Relaxed structures from a DFT study of the Ga vacancy at the threading screw (c-type) dislocation in GaN (P63mc)

They can include metastable forms and reference structures, such as a clean host or a free molecule. Learned potentials proposed many of the starting structures, and made any amorphous part.

The defect in the dipole's cell (Ga335N336, net moment 1 μB), relaxed in r2SCAN:
671
Lattice="17.5781 -19.2567 2.5678 20.6375 19.2567 -2.5087 0 0 10.3674" pbc="T T T"
N 15.35 13.328 -1.363
N 16.951 10.55 -1.326
N 23.305 10.56 -1.317
N 24.89 13.324 -1.301
N 20.128 10.557 -1.243
N 18.528 13.324 -1.176
N 21.711 13.325 -1.161
N 23.287 16.091 -0.991
Ga 13.75 8.7 -0.901
Ga 26.519 8.714 -0.923
N 20.105 16.086 -0.937
Ga 15.333 11.472 -0.781
Ga 15.347 5.951 -0.652
Ga 24.928 5.972 -0.723
Ga 16.937 8.713 -0.676
Ga 23.328 8.721 -0.688
Ga 24.922 11.469 -0.748
Ga 20.133 8.718 -0.603
Ga 18.527 11.467 -0.611
Ga 21.726 11.469 -0.602
Ga 16.917 14.221 -0.551
Ga 18.543 5.966 -0.511
Ga 21.739 5.97 -0.531
Ga 20.118 14.214 -0.453
Ga 23.316 14.218 -0.513
Ga 23.356 3.222 -0.372
Ga 16.961 3.213 -0.325
Ga 20.157 3.221 -0.283
N 4.252 3.239 -0.248
Ga 18.507 16.959 -0.224
Ga 21.7 16.963 -0.221
Ga 12.203 0.46 0.022
Ga 15.394 0.466 -0.006
Ga 18.589 0.47 0.007
Ga 21.792 0.478 0.012
Ga 24.995 0.483 0.021
N 32.799 3.197 -0.008
N 7.498 3.229 0.063
N 9.268 0.385 0.235
Ga 2.635 2.287 0.234
Ga 17.01 -2.283 0.328
Ga 23.389 -2.267 0.426
Ga 5.831 2.284 0.356
Ga 34.454 2.269 0.385
N 31.208 5.932 0.437
N 28.2 -3.319 0.536
Ga 13.826 -2.285 0.481
N 9.054 5.951 0.513
Ga 31.242 2.187 0.632
N 29.554 3.12 0.588
Ga 26.571 -2.362 0.725
N 10.619 8.708 0.714
N 29.649 8.715 0.702
N 29.788 -5.97 0.848
Ga 24.967 -5.036 0.825
N 8.948 -3.15 0.769
N 10.743 3.215 0.814
Ga 32.858 5.004 0.82
N 7.426 -5.931 0.905
Ga 12.24 -5.028 0.9
Ga 10.633 -2.248 0.934
N 28.982 -0.414 0.945
Ga 9.054 2.384 0.876
Ga 7.395 5.03 0.88
N 28.056 5.939 0.859
N 12.223 5.949 0.982
N 26.484 8.719 1.034
Ga 10.644 -7.779 1.123
Ga 26.553 -7.808 1.11
N 27.644 0.104 1.083
N 13.79 8.707 1.055
N 31.318 -3.12 1.2
N 26.456 3.159 1.236
Ga 29.681 4.96 1.249
N 24.9 5.947 1.234
Ga 8.985 7.779 1.165
N 15.374 11.47 1.175
N 24.895 11.49 1.208
Ga 28.126 -5.081 1.253
N 5.811 -3.168 1.31
N 15.372 5.927 1.306
N 16.957 8.703 1.279
N 23.311 8.718 1.267
N 18.542 11.475 1.343
Ga 9.059 -4.992 1.351
N 13.803 3.14 1.443
Ga 10.585 5.024 1.399
N 18.549 5.94 1.444
N 21.726 5.949 1.424
N 20.133 8.712 1.351
N 21.719 11.481 1.352
N 16.956 14.241 1.404
N 23.302 14.249 1.442
Ga 7.473 -7.78 1.477
Ga 29.739 -7.8 1.476
N 34.493 -3.157 1.55
Ga 29.589 -2.245 1.511
Ga 28.03 2.085 1.496
Ga 28.11 7.774 1.497
N 20.126 14.239 1.501
N 16.973 3.168 1.632
N 23.318 3.182 1.583
Ga 12.163 7.79 1.552
Ga 31.298 -5.003 1.719
N 7.166 -0.374 1.662
N 20.151 3.18 1.673
Ga 26.53 5.02 1.735
Ga 13.749 10.546 1.669
Ga 26.519 10.552 1.691
N 18.53 16.997 1.731
N 21.705 17 1.735
Ga 5.872 -5.037 1.774
N 4.168 -0.393 1.806
Ga 15.344 7.789 1.849
Ga 24.93 7.797 1.812
Ga 7.395 -2.257 1.884
N 1.032 -0.411 1.857
N 32.936 -0.358 1.887
N 36.091 -0.411 1.932
Ga 13.753 5.03 1.875
Ga 16.937 10.544 1.903
Ga 23.329 10.555 1.912
Ga 15.34 13.288 1.866
Ga 24.924 13.311 1.926
N 12.253 0.29 1.978
N 15.416 0.395 1.951
N 18.588 0.418 1.963
N 21.764 0.421 1.971
N 24.907 0.407 1.972
Ga 23.337 5.058 2.048
Ga 18.539 7.799 1.996
Ga 21.735 7.805 1.985
Ga 20.131 10.552 1.986
Ga 12.232 2.219 2.058
Ga 16.95 5.045 2.099
Ga 18.527 13.297 2.052
Ga 21.725 13.302 2.067
Ga 4.246 -2.284 2.186
Ga 32.874 -2.27 2.183
Ga 24.919 2.316 2.233
N 2.624 2.351 2.19
Ga 20.144 5.054 2.153
Ga 23.317 16.054 2.235
N 15.399 -16.029 2.304
N 18.613 -16.023 2.252
N 17.015 -2.337 2.283
N 20.205 -2.326 2.276
Ga 8.808 0.34 2.31
Ga 15.383 2.289 2.32
N 34.459 2.349 2.345
N 5.809 2.379 2.305
Ga 20.116 16.043 2.289
N 13.835 -2.363 2.433
N 23.405 -2.325 2.385
Ga 18.564 2.302 2.396
Ga 21.747 2.31 2.385
N 17.002 -13.29 2.499
N 20.214 -13.285 2.514
N 18.61 -5.071 2.494
N 13.785 -13.299 2.639
N 18.608 -10.549 2.608
N 17.007 -7.815 2.631
N 20.211 -7.807 2.627
N 15.414 -5.083 2.584
N 21.807 -5.064 2.556
Ga 2.608 0.461 2.591
Ga 5.721 0.471 2.584
N 31.26 2.388 2.618
N 23.427 -13.29 2.699
N 15.399 -10.557 2.676
N 21.815 -10.546 2.694
N 26.614 -2.384 2.672
Ga 17.006 -0.453 2.703
Ga 20.176 -0.443 2.709
Ga 34.528 0.453 2.702
Ga 37.673 0.456 2.673
Ga 17.016 -16.972 2.804
N 13.806 -7.823 2.786
N 23.41 -7.803 2.776
N 24.997 -5.058 2.784
Ga 13.847 -0.461 2.754
Ga 26.431 -0.487 2.765
Ga 23.332 -0.43 2.759
Ga 31.496 0.538 2.828
N 8.967 2.269 2.832
N 7.424 5.061 2.834
N 32.849 5.082 2.774
N 12.189 -10.554 2.89
N 25.016 -10.551 2.933
N 12.227 -5.096 2.853
N 10.677 -2.425 2.894
Ga 18.611 -3.202 2.987
Ga 21.792 -3.193 3.039
Ga 4.207 3.212 2.979
Ga 15.415 -14.227 3.118
Ga 18.608 -14.221 3.06
N 10.603 -7.781 3.081
N 26.598 -7.796 3.067
Ga 15.441 -3.213 3.068
Ga 10.719 -0.539 3.107
N 9.031 7.771 3.123
Ga 21.794 -14.222 3.152
Ga 17.013 -11.472 3.234
Ga 20.2 -11.467 3.245
Ga 17.023 -5.963 3.207
Ga 20.202 -5.953 3.196
N 28.188 -5.044 3.215
Ga 32.889 3.213 3.211
N 29.63 4.993 3.204
Ga 15.425 -8.725 3.336
Ga 18.61 -8.714 3.261
Ga 21.792 -8.71 3.337
Ga 23.378 -5.95 3.342
N 9.005 -4.998 3.313
Ga 24.972 -3.189 3.262
Ga 7.381 3.178 3.275
Ga 13.82 -11.478 3.372
Ga 23.383 -11.469 3.414
N 7.428 -7.763 3.435
N 29.779 -7.787 3.433
Ga 13.847 -5.982 3.378
Ga 12.3 -3.246 3.36
N 10.629 4.974 3.361
N 29.841 -2.395 3.461
N 27.959 2.114 3.532
N 12.202 7.759 3.51
N 28.066 7.773 3.456
Ga 10.636 -11.497 3.649
Ga 12.23 -8.719 3.554
Ga 24.97 -8.714 3.562
N 13.779 10.544 3.625
N 26.484 10.553 3.648
Ga 26.546 -5.954 3.654
Ga 10.65 -5.944 3.714
N 5.84 -4.986 3.733
N 31.381 -5.035 3.674
Ga 29.611 3.128 3.71
N 26.469 5.008 3.693
Ga 8.981 5.927 3.737
Ga 31.273 5.919 3.656
Ga 28.142 -3.203 3.792
N 7.426 -2.177 3.844
N 13.796 4.99 3.833
N 15.371 7.773 3.805
N 24.895 7.788 3.768
N 15.349 13.331 3.821
Ga 9.057 -8.712 3.877
Ga 28.146 -8.711 3.896
N 21.719 7.795 3.939
Ga 10.571 8.705 3.941
Ga 29.695 8.702 3.927
N 16.949 10.552 3.858
N 20.127 10.558 3.94
N 23.307 10.558 3.867
N 24.89 13.323 3.882
Ga 9.076 -3.173 3.974
N 12.245 2.177 4.003
Ga 10.569 3.139 4.006
N 23.302 5.033 4.003
N 18.544 7.788 3.95
N 18.528 13.324 4.007
N 21.711 13.325 4.023
Ga 29.732 -5.957 4.073
Ga 7.473 -5.94 4.132
N 4.25 -2.237 4.142
N 32.946 -2.24 4.143
Ga 29.874 -0.619 4.136
N 16.965 5.016 4.054
N 20.137 5.029 4.107
Ga 28.111 5.939 4.092
N 24.862 2.265 4.184
Ga 12.155 5.936 4.209
N 20.103 16.087 4.246
N 23.286 16.091 4.193
N 15.386 2.248 4.274
N 21.728 2.274 4.34
Ga 13.746 8.709 4.282
Ga 26.522 8.711 4.26
Ga 31.322 -3.244 4.427
N 18.561 2.266 4.351
Ga 26.531 3.198 4.422
Ga 15.331 11.475 4.403
Ga 24.923 11.467 4.435
Ga 5.893 -3.182 4.534
N 2.65 0.5 4.544
N 5.852 0.533 4.517
Ga 15.344 5.955 4.532
Ga 24.932 5.964 4.458
Ga 16.935 8.715 4.507
Ga 23.331 8.718 4.495
N 37.684 0.494 4.627
Ga 20.132 8.72 4.581
Ga 18.526 11.468 4.573
Ga 21.726 11.468 4.581
Ga 16.918 14.221 4.633
N 13.781 -0.509 4.71
N 16.983 -0.489 4.659
N 20.169 -0.479 4.665
N 23.332 -0.47 4.715
N 26.423 -0.467 4.713
N 34.521 0.493 4.658
Ga 13.746 3.201 4.665
Ga 18.541 5.969 4.673
Ga 21.736 5.977 4.653
Ga 20.118 14.215 4.731
Ga 23.316 14.217 4.67
N 17.014 -16.915 4.761
Ga 34.496 -3.216 4.766
Ga 28.048 0.497 4.816
N 31.384 0.483 4.83
Ga 23.334 3.242 4.812
N 18.602 -3.225 4.942
Ga 7.509 -0.407 4.901
N 4.254 3.24 4.936
Ga 16.956 3.216 4.859
Ga 20.147 3.227 4.9
N 18.608 -14.172 5.015
N 15.394 -3.233 5.024
N 21.808 -3.218 4.995
Ga 4.261 -0.453 5.04
Ga 18.505 16.96 4.961
Ga 21.698 16.963 4.963
N 15.409 -14.176 5.073
N 21.804 -14.166 5.105
Ga 1.064 -0.463 5.088
N 10.469 -0.408 5.088
N 17.008 -11.44 5.187
N 20.211 -11.435 5.198
N 18.611 -8.701 5.214
N 17.006 -5.966 5.161
N 20.214 -5.96 5.151
N 25.029 -3.191 5.223
Ga 32.953 -0.493 5.165
Ga 36.105 -0.471 5.164
Ga 12.201 0.461 5.206
Ga 15.388 0.468 5.179
Ga 18.573 0.473 5.193
Ga 21.746 0.49 5.212
Ga 24.904 0.53 5.189
N 7.499 3.23 5.247
N 32.83 3.233 5.168
N 13.804 -11.442 5.326
N 15.404 -8.705 5.29
N 21.817 -8.699 5.292
N 13.794 -5.967 5.334
N 23.421 -5.953 5.299
N 12.168 -3.21 5.324
N 23.412 -11.447 5.368
N 9.267 0.385 5.419
Ga 2.638 2.288 5.418
Ga 15.428 -16.051 5.531
Ga 18.608 -16.048 5.48
N 12.195 -8.71 5.511
N 25.014 -8.712 5.518
Ga 17.007 -2.283 5.512
Ga 20.194 -2.274 5.503
Ga 5.832 2.284 5.539
N 10.601 -11.48 5.607
N 26.611 -5.945 5.609
Ga 23.375 -2.254 5.605
Ga 34.466 2.277 5.571
N 31.225 5.953 5.616
Ga 17.014 -13.299 5.728
Ga 20.197 -13.294 5.743
N 10.588 -5.942 5.674
Ga 18.609 -5.033 5.724
Ga 13.824 -2.286 5.665
N 29.557 3.191 5.681
N 9.054 5.953 5.696
Ga 18.607 -10.543 5.838
N 9.015 -8.711 5.833
Ga 15.422 -5.041 5.814
Ga 21.795 -5.024 5.787
N 28.218 -3.113 5.765
Ga 31.261 2.286 5.818
Ga 13.83 -13.3 5.864
Ga 23.379 -13.302 5.925
Ga 15.421 -10.548 5.906
Ga 21.794 -10.54 5.923
N 28.193 -8.718 5.853
Ga 17.016 -7.792 5.861
Ga 20.203 -7.785 5.858
Ga 26.544 -2.156 5.915
N 10.618 8.712 5.898
N 29.65 8.722 5.885
Ga 13.826 -7.798 6.016
Ga 23.389 -7.78 6.007
N 29.774 -5.932 6.027
Ga 24.976 -5 6.012
N 8.947 -3.151 5.953
N 10.743 3.216 5.997
Ga 32.875 5.027 6.01
N 28.06 5.955 6.049
Ga 12.228 -10.557 6.115
N 7.426 -5.933 6.089
Ga 12.239 -5.029 6.084
Ga 10.633 -2.249 6.118
Ga 9.055 2.384 6.06
Ga 7.396 5.031 6.064
Ga 24.978 -10.551 6.16
N 12.223 5.95 6.166
N 13.788 8.711 6.238
N 26.482 8.725 6.217
Ga 10.643 -7.781 6.307
Ga 26.562 -7.776 6.294
Ga 8.985 7.781 6.348
Ga 28.136 -4.975 6.413
N 31.313 -3.111 6.387
N 26.476 3.179 6.378
Ga 29.702 4.996 6.424
N 24.895 5.955 6.411
N 23.309 8.72 6.449
N 15.373 11.472 6.358
N 24.894 11.492 6.391
Ga 9.059 -4.992 6.535
N 5.811 -3.169 6.494
N 15.372 5.928 6.489
N 16.956 8.703 6.462
N 20.133 8.711 6.535
N 18.542 11.475 6.527
N 21.718 11.481 6.535
N 13.804 3.14 6.627
Ga 10.585 5.025 6.583
N 18.551 5.939 6.628
N 21.729 5.947 6.609
N 16.957 14.241 6.587
N 23.301 14.25 6.626
Ga 7.473 -7.782 6.66
Ga 29.729 -7.774 6.658
N 34.494 -3.157 6.726
Ga 12.162 7.792 6.735
Ga 28.11 7.787 6.684
N 20.125 14.24 6.684
N 7.165 -0.375 6.846
N 28.233 0.408 6.824
N 16.977 3.168 6.817
N 23.338 3.179 6.771
Ga 31.297 -5 6.901
Ga 29.697 -2.143 6.871
Ga 28.131 2.365 6.905
N 20.16 3.178 6.858
Ga 26.523 5.04 6.916
Ga 13.747 10.55 6.85
Ga 26.518 10.556 6.875
N 18.531 16.997 6.915
N 21.705 17 6.918
Ga 5.872 -5.038 6.958
N 1.025 -0.411 7.043
N 4.166 -0.394 6.99
Ga 15.343 7.79 7.032
Ga 24.928 7.803 6.997
Ga 15.338 13.292 7.049
Ga 7.394 -2.258 7.068
N 32.888 -0.377 7.121
N 36.07 -0.409 7.121
N 15.42 0.395 7.135
Ga 13.753 5.03 7.059
Ga 16.936 10.544 7.087
Ga 23.328 10.556 7.095
Ga 24.923 13.312 7.11
N 12.255 0.291 7.162
N 18.601 0.418 7.15
N 21.801 0.423 7.169
N 25.043 0.411 7.174
Ga 12.234 2.22 7.242
Ga 23.342 5.058 7.236
Ga 18.539 7.798 7.18
Ga 21.736 7.805 7.169
Ga 20.131 10.551 7.17
Ga 18.527 13.297 7.236
Ga 16.951 5.045 7.283
Ga 20.147 5.053 7.337
Ga 21.725 13.302 7.251
N 18.618 -16.02 7.436
Ga 4.245 -2.284 7.369
Ga 32.885 -2.287 7.386
N 29.44 -0.222 7.401
N 2.622 2.35 7.374
Ga 24.957 2.323 7.417
Ga 23.317 16.054 7.419
N 15.409 -16.023 7.488
N 17.018 -2.336 7.467
N 20.211 -2.323 7.459
Ga 8.807 0.339 7.493
Ga 15.386 2.289 7.504
N 34.447 2.346 7.529
N 5.808 2.377 7.489
Ga 20.117 16.044 7.473
N 13.836 -2.362 7.617
N 23.412 -2.31 7.559
Ga 18.571 2.302 7.581
Ga 21.762 2.311 7.573
N 17.007 -13.286 7.683
N 20.217 -13.281 7.698
N 18.614 -5.068 7.677
N 21.814 -5.053 7.741
N 13.797 -13.286 7.821
N 18.611 -10.545 7.792
N 17.01 -7.812 7.814
N 20.214 -7.802 7.811
N 15.417 -5.081 7.767
Ga 2.604 0.46 7.775
Ga 5.719 0.47 7.768
N 31.229 2.434 7.785
N 23.428 -13.288 7.883
N 15.404 -10.551 7.86
N 21.818 -10.54 7.878
N 26.638 -2.16 7.937
Ga 13.85 -0.46 7.938
Ga 17.014 -0.452 7.887
Ga 20.201 -0.441 7.895
Ga 23.421 -0.416 7.927
Ga 34.491 0.453 7.896
Ga 37.66 0.455 7.858
Ga 31.337 0.551 7.88
Ga 17.023 -16.97 7.989
N 13.808 -7.82 7.97
N 23.417 -7.786 7.961
N 12.228 -5.095 8.036
N 25.019 -5.01 7.966
Ga 26.766 -0.212 8.047
N 8.967 2.267 8.015
N 7.424 5.058 8.017
N 32.852 5.079 7.965
N 12.194 -10.545 8.072
N 25.016 -10.546 8.116
N 10.678 -2.425 8.078
Ga 18.611 -14.219 8.244
N 26.598 -7.787 8.248
Ga 18.617 -3.198 8.17
Ga 21.805 -3.179 8.222
Ga 4.205 3.21 8.162
Ga 15.421 -14.222 8.302
Ga 21.796 -14.22 8.335
N 10.604 -7.778 8.264
Ga 15.443 -3.211 8.251
Ga 10.72 -0.538 8.29
N 9.03 7.765 8.306
Ga 17.016 -11.469 8.418
Ga 20.203 -11.463 8.428
Ga 18.613 -8.71 8.444
Ga 17.026 -5.961 8.39
Ga 20.208 -5.947 8.379
N 28.186 -5.029 8.363
Ga 25.005 -3.12 8.42
Ga 32.868 3.202 8.398
N 29.645 5.024 8.393
Ga 15.428 -8.721 8.52
Ga 21.798 -8.701 8.52
Ga 23.395 -5.925 8.52
N 9.005 -4.997 8.496
Ga 12.3 -3.245 8.544
Ga 7.381 3.176 8.459
N 10.629 4.971 8.545
Ga 13.826 -11.469 8.556
Ga 23.384 -11.467 8.597
N 7.428 -7.761 8.618
N 29.775 -7.777 8.615
Ga 13.849 -5.979 8.561
N 28.064 7.784 8.641
Ga 12.233 -8.713 8.738
Ga 24.972 -8.709 8.743
N 12.204 7.754 8.693
Ga 10.642 -11.481 8.833
Ga 26.553 -5.942 8.828
N 29.854 -2.335 8.826
N 27.984 2.296 8.788
Ga 31.281 5.935 8.843
N 13.789 10.529 8.807
N 26.483 10.556 8.832
Ga 10.65 -5.942 8.898
N 5.839 -4.985 8.917
N 31.379 -5.028 8.854
N 26.45 5.031 8.873
Ga 8.98 5.922 8.92
Ga 28.162 -3.21 8.969
N 7.426 -2.176 9.027
Ga 29.626 3.178 8.989
N 13.798 4.987 9.017
N 15.375 7.767 8.988
N 24.889 7.796 8.952
Ga 9.057 -8.706 9.061
Ga 28.146 -8.707 9.079
N 18.546 7.785 9.134
N 21.72 7.791 9.123
Ga 10.571 8.695 9.125
Ga 29.696 8.706 9.112
Ga 9.077 -3.172 9.157
N 12.247 2.176 9.188
Ga 10.57 3.137 9.19
N 16.968 5.013 9.238
N 23.307 5.022 9.19
Ga 7.473 -5.939 9.316
Ga 29.73 -5.946 9.256
N 32.959 -2.255 9.332
N 4.25 -2.236 9.326
N 20.14 5.024 9.291
Ga 28.105 5.946 9.267
N 24.897 2.237 9.378
Ga 12.156 5.931 9.393
Ga 29.593 -0.502 9.505
N 15.389 2.247 9.458
N 18.568 2.264 9.535
N 21.743 2.266 9.526
Ga 31.337 -3.241 9.636
Ga 26.55 3.216 9.634
Ga 5.893 -3.181 9.718
N 2.645 0.5 9.728
N 5.85 0.532 9.701
N 16.993 -0.489 9.842
N 20.195 -0.48 9.849
N 31.278 0.453 9.846
N 34.485 0.488 9.843
N 37.67 0.492 9.811
Ga 13.748 3.199 9.849
N 17.009 -16.916 9.945
N 13.785 -0.509 9.894
N 23.412 -0.486 9.884
Ga 34.503 -3.217 9.959
N 18.606 -3.223 10.126
Ga 7.509 -0.407 10.084
N 18.607 -14.174 10.198
N 15.397 -3.232 10.208
N 21.814 -3.216 10.18
Ga 4.259 -0.452 10.223
N 15.408 -14.178 10.257
N 21.803 -14.169 10.289
N 17.006 -5.966 10.344
N 20.213 -5.961 10.334
Ga 1.056 -0.462 10.27
N 26.761 -0.461 10.323
Ga 32.872 -0.483 10.281
Ga 36.082 -0.47 10.343
N 10.469 -0.408 10.271
N 17.007 -11.441 10.371
N 20.209 -11.438 10.381
N 18.61 -8.702 10.398
N 25.01 -3.23 10.379
N 13.804 -11.443 10.511
N 15.404 -8.705 10.474
N 21.812 -8.704 10.474
N 13.795 -5.965 10.518
N 23.414 -5.966 10.477
N 12.169 -3.209 10.507
N 23.408 -11.453 10.551
Ga 15.419 -16.055 10.714
Ga 18.605 -16.05 10.664
N 12.197 -8.706 10.695
N 25.005 -8.729 10.699
Ga 20.199 -2.275 10.687
N 10.606 -11.467 10.79
N 26.594 -5.993 10.788
Ga 17.013 -13.301 10.912
Ga 20.196 -13.296 10.926
N 10.588 -5.94 10.857
Ga 18.609 -5.033 10.907
Ga 13.831 -13.302 11.049
Ga 18.606 -10.544 11.022
N 9.016 -8.707 11.018
N 28.194 -8.731 11.036
Ga 17.016 -7.792 11.045
Ga 20.202 -7.786 11.041
Ga 15.423 -5.04 10.997
Ga 21.794 -5.027 10.968
Ga 23.377 -13.306 11.108
Ga 15.421 -10.548 11.09
Ga 21.791 -10.544 11.106
Ga 13.828 -7.796 11.2
Ga 23.384 -7.791 11.188
Ga 12.232 -10.552 11.3
Ga 24.974 -10.563 11.344
